Relaxed structures: C2/m Ni3Sn4(100) on Cmcm Nb2B3(010)

4 cells of Ni3Sn4(100) on 8 of Nb2B3(010), with [01-1] along [100]; the film is strained by +0.3% and −2.1% in the plane and +0.9% along its normal. The learned potential PET-MAD placed the film on the substrate, for up to three pairs of terminations. DFT then relaxed up to 6 Å on each side of the interface, with the rest of the substrate held and the rest of the film rigid, and the same atoms of each slab alone.

The interface (96 B, 64 Nb, 24 Ni and 32 Sn atoms), relaxed in r2SCAN+rVV10:
216
Lattice="0 6.6035 0 -12.4931 -3.3017 0 0 0 43.2" pbc="T T F"
Nb -11.711 -1.652 6.693
Nb -8.588 -1.652 6.693
Nb -11.711 1.65 6.693
Nb -8.588 1.65 6.693
Nb -5.465 1.65 6.693
Nb -2.341 1.65 6.693
Nb -5.465 4.951 6.693
Nb -2.341 4.951 6.693
B -10.15 -0.005 7.392
B -7.026 -0.005 7.392
B -3.903 -0.005 7.392
B -0.78 -0.005 7.392
B -10.15 3.297 7.392
B -7.026 3.297 7.392
B -3.903 3.297 7.392
B -0.78 3.297 7.392
B -11.712 -0.002 8.333
B -8.588 -0.002 8.333
B -5.465 -0.002 8.333
B -2.342 -0.002 8.333
B -11.712 3.3 8.333
B -8.588 3.3 8.333
B -5.465 3.3 8.333
B -2.342 3.3 8.333
Nb -10.151 -1.652 9.249
Nb -7.028 -1.652 9.249
Nb -10.151 1.649 9.249
Nb -7.028 1.649 9.249
Nb -3.905 1.649 9.249
Nb -0.781 1.649 9.249
Nb -3.905 4.951 9.249
Nb -0.781 4.951 9.249
B -11.713 -0.002 10.131
B -8.59 -0.002 10.131
B -5.467 -0.002 10.131
B -2.343 -0.002 10.131
B -11.713 3.3 10.131
B -8.59 3.3 10.131
B -5.467 3.3 10.131
B -2.343 3.3 10.131
B -10.152 -0.001 11.027
B -7.028 -0.002 11.027
B -3.905 -0.001 11.027
B -0.782 -0.001 11.027
B -10.152 3.3 11.027
B -7.028 3.3 11.027
B -3.905 3.3 11.027
B -0.782 3.3 11.027
Nb -11.712 -1.651 11.903
Nb -8.589 -1.651 11.903
Nb -11.712 1.651 11.903
Nb -8.589 1.651 11.903
Nb -5.466 1.651 11.903
Nb -2.342 1.651 11.903
Nb -5.466 4.953 11.903
Nb -2.342 4.953 11.903
B -10.151 0 12.813
B -7.027 0 12.813
B -3.904 0 12.813
B -0.781 0 12.813
B -10.151 3.302 12.813
B -7.027 3.302 12.813
B -3.904 3.302 12.813
B -0.781 3.302 12.813
B -11.712 0 13.777
B -8.589 0 13.777
B -5.466 0 13.777
B -2.342 0 13.777
B -11.712 3.302 13.777
B -8.589 3.302 13.777
B -5.466 3.302 13.777
B -2.342 3.302 13.777
Nb -10.151 -1.651 14.504
Nb -7.027 -1.651 14.504
Nb -10.151 1.651 14.504
Nb -7.027 1.651 14.504
Nb -3.904 1.651 14.504
Nb -0.781 1.651 14.504
Nb -3.904 4.953 14.504
Nb -0.781 4.953 14.504
Nb -11.712 0 16.354
Nb -8.589 0 16.354
Nb -5.466 0 16.354
Nb -2.342 0 16.354
Nb -11.712 3.302 16.354
Nb -8.589 3.302 16.354
Nb -5.466 3.302 16.354
Nb -2.342 3.302 16.354
B -10.151 -1.651 17.081
B -7.027 -1.651 17.081
B -10.151 1.651 17.081
B -7.027 1.651 17.081
B -3.904 1.651 17.081
B -0.781 1.651 17.081
B -3.904 4.953 17.081
B -0.781 4.953 17.081
B -11.712 -1.651 18.044
B -8.589 -1.651 18.044
B -11.712 1.651 18.044
B -8.589 1.651 18.044
B -5.466 1.651 18.044
B -2.342 1.651 18.044
B -5.466 4.953 18.044
B -2.342 4.953 18.044
Nb -10.151 0 18.954
Nb -7.027 0 18.954
Nb -3.904 0 18.954
Nb -0.781 0 18.954
Nb -10.151 3.302 18.954
Nb -7.027 3.302 18.954
Nb -3.904 3.302 18.954
Nb -0.781 3.302 18.954
B -5.468 1.643 19.849
B -2.339 1.646 19.848
B -5.467 4.95 19.847
B -2.341 4.95 19.846
B -11.711 -1.65 19.852
B -8.588 -1.649 19.86
B -11.709 1.659 19.856
B -8.59 1.652 19.852
B -7.03 -1.651 20.745
B -10.149 -1.649 20.746
B -7.031 1.645 20.739
B -3.904 1.644 20.728
B -10.149 1.657 20.748
B -0.778 1.65 20.742
B -3.906 4.947 20.737
B -0.777 4.957 20.74
Nb -8.585 0.007 21.65
Nb -5.472 -0.021 21.635
Nb -2.336 -0.012 21.632
Nb -5.468 3.296 21.628
Nb -2.343 3.298 21.628
Nb -11.705 0.01 21.65
Nb -11.715 3.315 21.655
Nb -8.594 3.302 21.659
B -3.904 1.632 22.52
B -10.147 -1.634 22.571
B -7.016 -1.642 22.589
B -7.033 1.623 22.566
B -0.779 1.642 22.585
B -10.15 1.68 22.596
B -3.908 4.919 22.571
B -0.783 4.984 22.56
B -5.483 1.625 23.44
B -2.329 1.619 23.448
B -11.723 -1.635 23.501
B -8.579 -1.632 23.467
B -11.711 1.671 23.456
B -8.591 1.662 23.509
B -5.442 4.938 23.502
B -2.368 4.948 23.477
Nb -10.115 0.002 24.248
Nb -3.901 0.01 24.173
Nb -3.909 3.197 24.234
Nb -6.989 3.275 24.195
Nb -0.795 3.346 24.194
Nb -7.017 0.005 24.318
Nb -0.774 -0.032 24.325
Nb -10.165 3.365 24.292
Ni -11.782 -1.346 25.617
Ni -2.554 4.822 25.592
Ni -8.621 1.8 25.651
Ni -5.395 4.748 25.669
Sn -11.109 1.635 26.506
Sn -1.645 2.437 26.674
Sn -7.823 4.212 26.667
Sn -4.636 0.292 26.773
Sn -4.455 3.293 27.536
Sn -7.599 0.614 27.573
Sn -1.365 5.691 27.596
Sn -10.678 -1.953 27.7
Ni -12.217 0.121 28.281
Ni -9.122 2.624 28.311
Ni -6.024 -1.383 28.366
Ni -2.896 1.112 28.451
Ni -8.471 -1.508 29.029
Ni -11.616 2.542 28.989
Ni -2.22 3.506 29.019
Ni -5.377 1.059 29.057
Sn -9.991 0.517 29.553
Sn -0.61 1.37 29.596
Sn -6.888 3.042 29.578
Sn -3.754 5.537 29.603
Sn -9.822 3.57 30.731
Sn -0.453 4.425 30.724
Sn -6.703 -0.518 30.759
Sn -3.575 1.985 30.791
Ni -12.243 -3.134 31.591
Ni -9.12 -0.658 31.591
Ni -5.997 1.819 31.591
Ni -2.873 4.295 31.591
Sn -11.52 -0.816 32.479
Sn -2.15 0.009 32.479
Sn -8.396 1.66 32.479
Sn -5.273 4.136 32.479
Sn -8.254 -1.837 33.646
Sn -5.131 0.639 33.646
Sn -11.377 2.29 33.646
Sn -2.007 3.116 33.646
Ni -9.776 0.206 34.112
Ni -0.406 1.032 34.112
Ni -6.652 2.683 34.112
Ni -3.529 5.159 34.112
Ni -6.015 -1.483 34.845
Ni -12.261 0.168 34.845
Ni -2.892 0.993 34.845
Ni -9.138 2.644 34.845
Sn -10.655 -1.933 35.644
Sn -7.532 0.543 35.644
Sn -4.408 3.019 35.644
Sn -1.285 5.496 35.644
Sn -4.197 -0.583 36.582
Sn -10.444 1.068 36.582
Sn -1.074 1.893 36.582
Sn -7.32 3.544 36.582

The strained slab of C2/m Ni3Sn4(100) alone (24 Ni and 32 Sn atoms), relaxed in r2SCAN+rVV10:
56
Lattice="0 6.6035 0 -12.4931 -3.3017 0 0 0 24" pbc="T T F"
Ni -11.845 -0.524 6.702
Ni -8.539 1.985 6.68
Ni -5.459 4.497 6.664
Sn -4.751 0.275 6.977
Sn -10.911 1.706 7.235
Sn -1.745 2.815 7.28
Sn -7.821 4.253 7.292
Ni -3.387 4.989 7.939
Sn -1.107 5.771 8.179
Sn -4.599 2.879 8.331
Sn -10.656 -1.86 8.354
Sn -7.515 0.577 8.383
Ni -2.881 0.949 8.926
Ni -5.907 -1.476 9.063
Ni -12.233 0.209 9.107
Ni -9.113 2.649 9.079
Ni -8.417 -1.515 9.737
Ni -11.557 2.639 9.747
Ni -5.329 0.92 9.798
Ni -2.24 3.389 9.782
Sn -9.972 0.518 10.297
Sn -0.633 1.372 10.286
Sn -6.882 3.003 10.321
Sn -3.704 5.517 10.357
Sn -0.448 4.436 11.435
Sn -6.681 -0.547 11.478
Sn -3.565 1.945 11.468
Sn -9.807 3.602 11.469
Ni -12.23 -3.141 12.321
Ni -9.107 -0.665 12.321
Ni -5.984 1.811 12.321
Ni -2.861 4.287 12.321
Sn -11.507 -0.824 13.209
Sn -2.137 0.002 13.209
Sn -8.384 1.653 13.209
Sn -5.261 4.129 13.209
Sn -8.241 -1.844 14.376
Sn -5.118 0.632 14.376
Sn -11.364 2.283 14.376
Sn -1.995 3.108 14.376
Ni -9.763 0.199 14.842
Ni -0.393 1.024 14.842
Ni -6.639 2.675 14.842
Ni -3.516 5.151 14.842
Ni -6.002 -1.491 15.575
Ni -12.249 0.16 15.575
Ni -2.879 0.986 15.575
Ni -9.125 2.636 15.575
Sn -10.642 -1.941 16.374
Sn -7.519 0.535 16.374
Sn -4.396 3.012 16.374
Sn -1.272 5.488 16.374
Sn -4.184 -0.591 17.312
Sn -10.431 1.06 17.312
Sn -1.061 1.886 17.312
Sn -7.308 3.537 17.312

The interface (96 B, 64 Nb, 24 Ni and 32 Sn atoms), relaxed in r2SCAN+rVV10:
216
Lattice="0 6.6035 0 -12.4931 -3.3017 0 0 0 43.2" pbc="T T F"
Nb -11.711 -1.652 6.659
Nb -8.588 -1.652 6.659
Nb -11.711 1.65 6.659
Nb -8.588 1.65 6.659
Nb -5.465 1.65 6.659
Nb -2.341 1.65 6.659
Nb -5.465 4.951 6.659
Nb -2.341 4.951 6.659
B -10.15 -0.005 7.358
B -7.026 -0.005 7.358
B -3.903 -0.005 7.358
B -0.78 -0.005 7.358
B -10.15 3.297 7.358
B -7.026 3.297 7.358
B -3.903 3.297 7.358
B -0.78 3.297 7.358
B -11.712 -0.002 8.299
B -8.588 -0.002 8.299
B -5.465 -0.002 8.299
B -2.342 -0.002 8.299
B -11.712 3.3 8.299
B -8.588 3.3 8.299
B -5.465 3.3 8.299
B -2.342 3.3 8.299
Nb -10.151 -1.652 9.215
Nb -7.028 -1.652 9.215
Nb -10.151 1.649 9.215
Nb -7.028 1.649 9.215
Nb -3.905 1.649 9.215
Nb -0.781 1.649 9.215
Nb -3.905 4.951 9.215
Nb -0.781 4.951 9.215
B -11.713 -0.002 10.097
B -8.59 -0.002 10.097
B -5.467 -0.002 10.097
B -2.343 -0.002 10.097
B -11.713 3.3 10.097
B -8.59 3.3 10.097
B -5.467 3.3 10.097
B -2.343 3.3 10.097
B -10.152 -0.001 10.993
B -7.028 -0.002 10.993
B -3.905 -0.001 10.993
B -0.782 -0.001 10.993
B -10.152 3.3 10.993
B -7.028 3.3 10.993
B -3.905 3.3 10.993
B -0.782 3.3 10.993
Nb -11.712 -1.651 11.869
Nb -8.589 -1.651 11.869
Nb -11.712 1.651 11.869
Nb -8.589 1.651 11.869
Nb -5.466 1.651 11.869
Nb -2.342 1.651 11.869
Nb -5.466 4.953 11.869
Nb -2.342 4.953 11.869
B -10.151 0 12.779
B -7.027 0 12.779
B -3.904 0 12.779
B -0.781 0 12.779
B -10.151 3.302 12.779
B -7.027 3.302 12.779
B -3.904 3.302 12.779
B -0.781 3.302 12.779
B -11.712 0 13.743
B -8.589 0 13.743
B -5.466 0 13.743
B -2.342 0 13.743
B -11.712 3.302 13.743
B -8.589 3.302 13.743
B -5.466 3.302 13.743
B -2.342 3.302 13.743
Nb -10.151 -1.651 14.47
Nb -7.027 -1.651 14.47
Nb -10.151 1.651 14.47
Nb -7.027 1.651 14.47
Nb -3.904 1.651 14.47
Nb -0.781 1.651 14.47
Nb -3.904 4.953 14.47
Nb -0.781 4.953 14.47
Nb -11.712 0 16.32
Nb -8.589 0 16.32
Nb -5.466 0 16.32
Nb -2.342 0 16.32
Nb -11.712 3.302 16.32
Nb -8.589 3.302 16.32
Nb -5.466 3.302 16.32
Nb -2.342 3.302 16.32
B -10.151 -1.651 17.047
B -7.027 -1.651 17.047
B -10.151 1.651 17.047
B -7.027 1.651 17.047
B -3.904 1.651 17.047
B -0.781 1.651 17.047
B -3.904 4.953 17.047
B -0.781 4.953 17.047
B -11.712 -1.651 18.01
B -8.589 -1.651 18.01
B -11.712 1.651 18.01
B -8.589 1.651 18.01
B -5.466 1.651 18.01
B -2.342 1.651 18.01
B -5.466 4.953 18.01
B -2.342 4.953 18.01
Nb -10.151 0 18.92
Nb -7.027 0 18.92
Nb -3.904 0 18.92
Nb -0.781 0 18.92
Nb -10.151 3.302 18.92
Nb -7.027 3.302 18.92
Nb -3.904 3.302 18.92
Nb -0.781 3.302 18.92
B -11.713 -1.651 19.814
B -8.589 -1.642 19.817
B -11.711 1.649 19.818
B -2.343 1.649 19.817
B -8.59 1.657 19.817
B -5.466 1.654 19.816
B -2.343 4.948 19.813
B -5.467 4.957 19.816
B -10.151 -1.643 20.707
B -7.03 -1.64 20.707
B -0.78 1.648 20.709
B -10.152 1.655 20.711
B -7.028 1.659 20.708
B -3.906 1.651 20.707
B -0.781 4.948 20.706
B -3.906 4.952 20.706
Nb -11.709 -0.007 21.61
Nb -8.589 0.022 21.611
Nb -5.471 0.014 21.611
Nb -2.338 -0.017 21.603
Nb -11.712 3.304 21.608
Nb -8.589 3.322 21.611
Nb -5.464 3.306 21.602
Nb -2.349 3.298 21.605
B -10.157 -1.624 22.53
B -7.034 -1.611 22.547
B -0.782 1.616 22.549
B -7.028 1.671 22.543
B -3.911 1.652 22.543
B -3.901 4.934 22.539
B -0.78 4.931 22.536
B -10.15 1.677 22.562
B -11.725 -1.652 23.444
B -8.592 -1.611 23.437
B -11.704 1.628 23.422
B -2.34 1.617 23.399
B -8.595 1.692 23.416
B -5.472 1.672 23.445
B -2.349 4.946 23.446
B -5.467 4.97 23.399
Nb -0.723 -0.074 24.222
Nb -10.133 0.024 24.222
Nb -3.931 -0.01 24.17
Nb -0.836 3.265 24.191
Nb -10.19 3.362 24.23
Nb -7.017 3.364 24.178
Nb -7.049 0.059 24.276
Nb -3.879 3.279 24.268
Sn -5.398 4.961 26.036
Sn -2.312 1.27 26.055
Sn -8.56 2.024 26.091
Ni -7.863 -2.004 26.502
Sn -11.77 0.028 26.475
Ni -10.968 2.399 26.641
Ni -4.73 0.731 26.683
Ni -1.712 3.479 26.859
Sn -10.196 -1.997 27.559
Sn -0.881 5.758 27.57
Sn -7.074 0.328 27.679
Sn -4.06 3.073 27.727
Sn -3.866 -0.413 28.81
Sn -10.106 1.234 28.842
Sn -7.044 3.615 28.766
Sn -0.741 2.128 28.883
Ni -8.573 -0.916 29.275
Ni -5.447 1.599 29.267
Ni -11.658 3.331 29.325
Ni -2.292 4.195 29.314
Ni -1.613 -0.038 30.147
Ni -10.975 -0.899 30.197
Ni -7.862 1.508 30.184
Ni -4.77 4.032 30.168
Sn -6.327 -0.533 30.671
Sn -3.209 2.003 30.695
Sn -9.43 3.624 30.68
Sn -0.052 4.504 30.682
Sn -12.372 -2.386 31.873
Sn -9.248 0.09 31.873
Sn -6.125 2.567 31.873
Sn -3.002 5.043 31.873
Ni -11.665 -0.05 32.694
Ni -2.295 0.775 32.694
Ni -8.542 2.426 32.694
Ni -5.419 4.902 32.694
Sn -7.833 -1.848 33.546
Sn -4.71 0.628 33.546
Sn -10.956 2.279 33.546
Sn -1.586 3.104 33.546
Sn -10.844 -1.171 34.855
Sn -1.474 -0.345 34.855
Sn -7.721 1.306 34.855
Sn -4.597 3.782 34.855
Ni -6.128 -0.776 35.17
Ni -12.375 0.874 35.17
Ni -3.005 1.7 35.17
Ni -9.252 3.351 35.17
Ni -8.579 -0.838 35.868
Ni -5.456 1.639 35.868
Ni -11.703 3.29 35.868
Ni -2.333 4.115 35.868
Sn -3.954 -0.372 36.657
Sn -10.201 1.279 36.657
Sn -0.831 2.105 36.657
Sn -7.077 3.755 36.657

The strained slab of C2/m Ni3Sn4(100) alone (24 Ni and 32 Sn atoms), relaxed in r2SCAN+rVV10:
56
Lattice="0 6.6035 0 -12.4931 -3.3017 0 0 0 24" pbc="T T F"
Sn -5.551 -1.361 6.643
Sn -11.798 0.289 6.643
Sn -2.428 1.115 6.643
Sn -8.675 2.766 6.643
Ni -7.878 -1.635 7.59
Ni -4.755 0.842 7.59
Ni -11.002 2.493 7.59
Ni -1.632 3.318 7.59
Sn -10.375 -1.692 8.293
Sn -7.252 0.784 8.293
Sn -4.128 3.26 8.293
Sn -1.005 5.737 8.293
Sn -3.885 -0.377 9.517
Sn -10.132 1.274 9.517
Sn -0.762 2.099 9.517
Sn -7.008 3.75 9.517
Ni -8.574 -0.765 10.011
Ni -5.45 1.712 10.011
Ni -11.697 3.363 10.011
Ni -2.327 4.188 10.011
Ni -11.022 -0.853 10.869
Ni -1.652 -0.028 10.869
Ni -7.899 1.623 10.869
Ni -4.776 4.099 10.869
Sn -6.334 -0.419 11.343
Sn -3.211 2.057 11.343
Sn -9.457 3.708 11.343
Sn -0.087 4.533 11.343
Sn -12.396 -2.334 12.549
Sn -9.273 0.143 12.549
Sn -6.15 2.619 12.549
Sn -3.027 5.095 12.549
Ni -11.69 0.002 13.371
Ni -2.32 0.827 13.371
Ni -8.567 2.478 13.371
Ni -5.443 4.954 13.371
Sn -7.858 -1.796 14.223
Sn -4.734 0.68 14.223
Sn -10.981 2.331 14.223
Sn -1.611 3.156 14.223
Sn -10.869 -1.118 15.532
Sn -1.499 -0.293 15.532
Sn -7.746 1.358 15.532
Sn -4.622 3.834 15.532
Ni -6.153 -0.724 15.847
Ni -12.4 0.927 15.847
Ni -3.03 1.752 15.847
Ni -9.277 3.403 15.847
Ni -8.604 -0.785 16.545
Ni -5.481 1.691 16.545
Ni -11.727 3.342 16.545
Ni -2.358 4.167 16.545
Sn -3.979 -0.32 17.333
Sn -10.225 1.331 17.333
Sn -0.856 2.157 17.333
Sn -7.102 3.808 17.333

The interface (96 B, 64 Nb, 24 Ni and 32 Sn atoms), relaxed in r2SCAN+rVV10:
216
Lattice="0 6.6035 0 -12.4931 -3.3017 0 0 0 43.2" pbc="T T F"
Nb -11.711 -1.652 6.589
Nb -8.588 -1.652 6.589
Nb -11.711 1.65 6.589
Nb -8.588 1.65 6.589
Nb -5.465 1.65 6.589
Nb -2.341 1.65 6.589
Nb -5.465 4.951 6.589
Nb -2.341 4.951 6.589
B -10.15 -0.005 7.288
B -7.026 -0.005 7.288
B -3.903 -0.005 7.288
B -0.78 -0.005 7.288
B -10.15 3.297 7.288
B -7.026 3.297 7.288
B -3.903 3.297 7.288
B -0.78 3.297 7.288
B -11.712 -0.002 8.229
B -8.588 -0.002 8.229
B -5.465 -0.002 8.229
B -2.342 -0.002 8.229
B -11.712 3.3 8.229
B -8.588 3.3 8.229
B -5.465 3.3 8.229
B -2.342 3.3 8.229
Nb -10.151 -1.652 9.145
Nb -7.028 -1.652 9.145
Nb -10.151 1.649 9.145
Nb -7.028 1.649 9.145
Nb -3.905 1.649 9.145
Nb -0.781 1.649 9.145
Nb -3.905 4.951 9.145
Nb -0.781 4.951 9.145
B -11.713 -0.002 10.027
B -8.59 -0.002 10.027
B -5.467 -0.002 10.027
B -2.343 -0.002 10.027
B -11.713 3.3 10.027
B -8.59 3.3 10.027
B -5.467 3.3 10.027
B -2.343 3.3 10.027
B -10.152 -0.001 10.923
B -7.028 -0.002 10.923
B -3.905 -0.001 10.923
B -0.782 -0.001 10.923
B -10.152 3.3 10.923
B -7.028 3.3 10.923
B -3.905 3.3 10.923
B -0.782 3.3 10.923
Nb -11.712 -1.651 11.799
Nb -8.589 -1.651 11.799
Nb -11.712 1.651 11.799
Nb -8.589 1.651 11.799
Nb -5.466 1.651 11.799
Nb -2.342 1.651 11.799
Nb -5.466 4.953 11.799
Nb -2.342 4.953 11.799
B -10.151 0 12.709
B -7.027 0 12.709
B -3.904 0 12.709
B -0.781 0 12.709
B -10.151 3.302 12.709
B -7.027 3.302 12.709
B -3.904 3.302 12.709
B -0.781 3.302 12.709
B -11.712 0 13.673
B -8.589 0 13.673
B -5.466 0 13.673
B -2.342 0 13.673
B -11.712 3.302 13.673
B -8.589 3.302 13.673
B -5.466 3.302 13.673
B -2.342 3.302 13.673
Nb -10.151 -1.651 14.399
Nb -7.027 -1.651 14.399
Nb -10.151 1.651 14.399
Nb -7.027 1.651 14.399
Nb -3.904 1.651 14.399
Nb -0.781 1.651 14.399
Nb -3.904 4.953 14.399
Nb -0.781 4.953 14.399
Nb -11.712 0 16.25
Nb -8.589 0 16.25
Nb -5.466 0 16.25
Nb -2.342 0 16.25
Nb -11.712 3.302 16.25
Nb -8.589 3.302 16.25
Nb -5.466 3.302 16.25
Nb -2.342 3.302 16.25
B -10.151 -1.651 16.977
B -7.027 -1.651 16.977
B -10.151 1.651 16.977
B -7.027 1.651 16.977
B -3.904 1.651 16.977
B -0.781 1.651 16.977
B -3.904 4.953 16.977
B -0.781 4.953 16.977
B -11.712 -1.651 17.94
B -8.589 -1.651 17.94
B -11.712 1.651 17.94
B -8.589 1.651 17.94
B -5.466 1.651 17.94
B -2.342 1.651 17.94
B -5.466 4.953 17.94
B -2.342 4.953 17.94
Nb -10.151 0 18.85
Nb -7.027 0 18.85
Nb -3.904 0 18.85
Nb -0.781 0 18.85
Nb -10.151 3.302 18.85
Nb -7.027 3.302 18.85
Nb -3.904 3.302 18.85
Nb -0.781 3.302 18.85
B -11.711 -1.651 19.745
B -8.587 -1.652 19.747
B -11.711 1.647 19.746
B -2.341 1.646 19.746
B -8.589 1.654 19.747
B -5.465 1.652 19.744
B -5.466 4.952 19.748
B -2.34 4.95 19.744
B -10.15 -1.651 20.638
B -7.026 -1.653 20.643
B -3.902 1.646 20.637
B -0.779 1.647 20.633
B -10.149 1.652 20.638
B -7.026 1.655 20.636
B -0.779 4.947 20.638
B -3.902 4.95 20.636
Nb -11.712 -0.005 21.538
Nb -8.588 0.002 21.534
Nb -5.46 0.006 21.534
Nb -2.34 -0.02 21.535
Nb -11.713 3.301 21.53
Nb -8.592 3.308 21.546
Nb -5.466 3.296 21.535
Nb -2.338 3.301 21.532
B -7.022 -1.653 22.49
B -10.144 -1.635 22.476
B -10.152 1.641 22.478
B -3.9 1.64 22.471
B -0.777 1.633 22.461
B -7.024 1.672 22.469
B -3.896 4.946 22.468
B -0.777 4.935 22.485
B -11.709 1.639 23.343
B -2.338 1.626 23.331
B -5.46 4.947 23.338
B -11.713 -1.649 23.36
B -8.57 -1.646 23.371
B -5.447 1.647 23.372
B -8.598 1.677 23.359
B -2.33 4.932 23.379
Nb -3.873 -0.025 24.144
Nb -7.058 0.064 24.118
Nb -0.798 3.243 24.135
Nb -10.21 3.322 24.104
Nb -3.908 3.306 24.143
Nb -10.089 -0.015 24.188
Nb -0.75 -0.016 24.183
Nb -6.983 3.286 24.201
Sn -5.615 -1.201 26.051
Sn -11.833 1.206 26.126
Sn -2.497 1.672 26.052
Sn -8.788 3.418 26.397
Ni -7.355 1.214 26.496
Ni -10.399 -1.071 26.642
Ni -4.089 3.597 26.765
Ni -1.03 6.312 26.755
Ni -3.503 -0.442 27.382
Ni -0.357 2.196 27.351
Ni -9.733 1.289 27.532
Ni -6.576 3.588 27.522
Sn -5.125 1.495 27.767
Sn -8.12 -0.743 27.876
Sn -1.893 4.167 27.889
Sn -11.311 3.459 27.978
Sn -11.123 -0.184 29.132
Sn -1.77 0.648 29.11
Sn -4.841 4.676 29.143
Sn -7.977 2.229 29.216
Ni -4.175 0.423 29.923
Ni -7.279 4.598 29.941
Ni -10.423 2.149 29.976
Ni -1.038 2.957 29.961
Sn -9.71 -2.123 30.825
Sn -6.568 0.304 30.831
Sn -3.464 2.77 30.815
Sn -0.36 5.3 30.818
Sn -3.279 -0.747 31.989
Sn -9.526 0.904 31.989
Sn -0.156 1.73 31.989
Sn -6.403 3.38 31.989
Ni -7.955 -1.149 32.508
Ni -4.831 1.328 32.508
Ni -11.078 2.978 32.508
Ni -1.708 3.804 32.508
Ni -10.412 -1.221 33.295
Ni -7.289 1.255 33.295
Ni -4.166 3.731 33.295
Ni -1.042 6.208 33.295
Sn -5.722 -0.793 33.847
Sn -11.969 0.858 33.847
Sn -2.599 1.683 33.847
Sn -8.845 3.334 33.847
Sn -11.73 -2.768 35.064
Sn -8.606 -0.292 35.064
Sn -5.483 2.185 35.064
Sn -2.36 4.661 35.064
Ni -11.076 -0.38 35.737
Ni -1.706 0.446 35.737
Ni -7.952 2.096 35.737
Ni -4.829 4.573 35.737
Sn -4.026 0.163 36.682
Sn -10.272 1.814 36.682
Sn -0.902 2.639 36.682
Sn -7.149 4.29 36.682

The strained slab of C2/m Ni3Sn4(100) alone (24 Ni and 32 Sn atoms), relaxed in r2SCAN+rVV10:
56
Lattice="0 6.6035 0 -12.4931 -3.3017 0 0 0 24" pbc="T T F"
Sn -5.627 -0.826 6.737
Sn -11.873 0.826 6.737
Sn -2.503 1.651 6.737
Sn -8.75 3.302 6.736
Ni -10.365 -1.185 7.428
Ni -7.242 1.291 7.429
Ni -4.118 3.767 7.429
Ni -0.995 6.244 7.429
Ni -3.448 -0.418 8.142
Ni -9.694 1.233 8.142
Ni -0.324 2.059 8.142
Ni -6.571 3.709 8.142
Sn -8.113 -0.836 8.469
Sn -4.989 1.64 8.469
Sn -11.236 3.292 8.469
Sn -1.866 4.117 8.47
Sn -11.085 -0.212 9.784
Sn -1.715 0.614 9.784
Sn -7.962 2.265 9.784
Sn -4.838 4.741 9.784
Ni -4.146 0.479 10.604
Ni -10.393 2.13 10.604
Ni -1.023 2.955 10.604
Ni -7.269 4.607 10.604
Sn -9.698 -2.139 11.457
Sn -6.575 0.337 11.457
Sn -3.451 2.814 11.457
Sn -0.328 5.29 11.457
Sn -3.271 -0.741 12.636
Sn -9.517 0.91 12.636
Sn -0.147 1.735 12.636
Sn -6.394 3.386 12.636
Ni -7.946 -1.143 13.155
Ni -4.823 1.333 13.155
Ni -11.069 2.984 13.155
Ni -1.699 3.81 13.155
Ni -10.403 -1.215 13.942
Ni -7.28 1.261 13.942
Ni -4.157 3.737 13.942
Ni -1.034 6.214 13.942
Sn -5.713 -0.788 14.494
Sn -11.96 0.863 14.494
Sn -2.59 1.689 14.494
Sn -8.837 3.34 14.494
Sn -11.721 -2.762 15.711
Sn -8.598 -0.286 15.711
Sn -5.474 2.19 15.711
Sn -2.351 4.667 15.711
Ni -11.067 -0.374 16.384
Ni -1.697 0.451 16.384
Ni -7.944 2.102 16.384
Ni -4.821 4.579 16.384
Sn -4.017 0.169 17.329
Sn -10.263 1.82 17.329
Sn -0.893 2.645 17.329
Sn -7.14 4.296 17.329
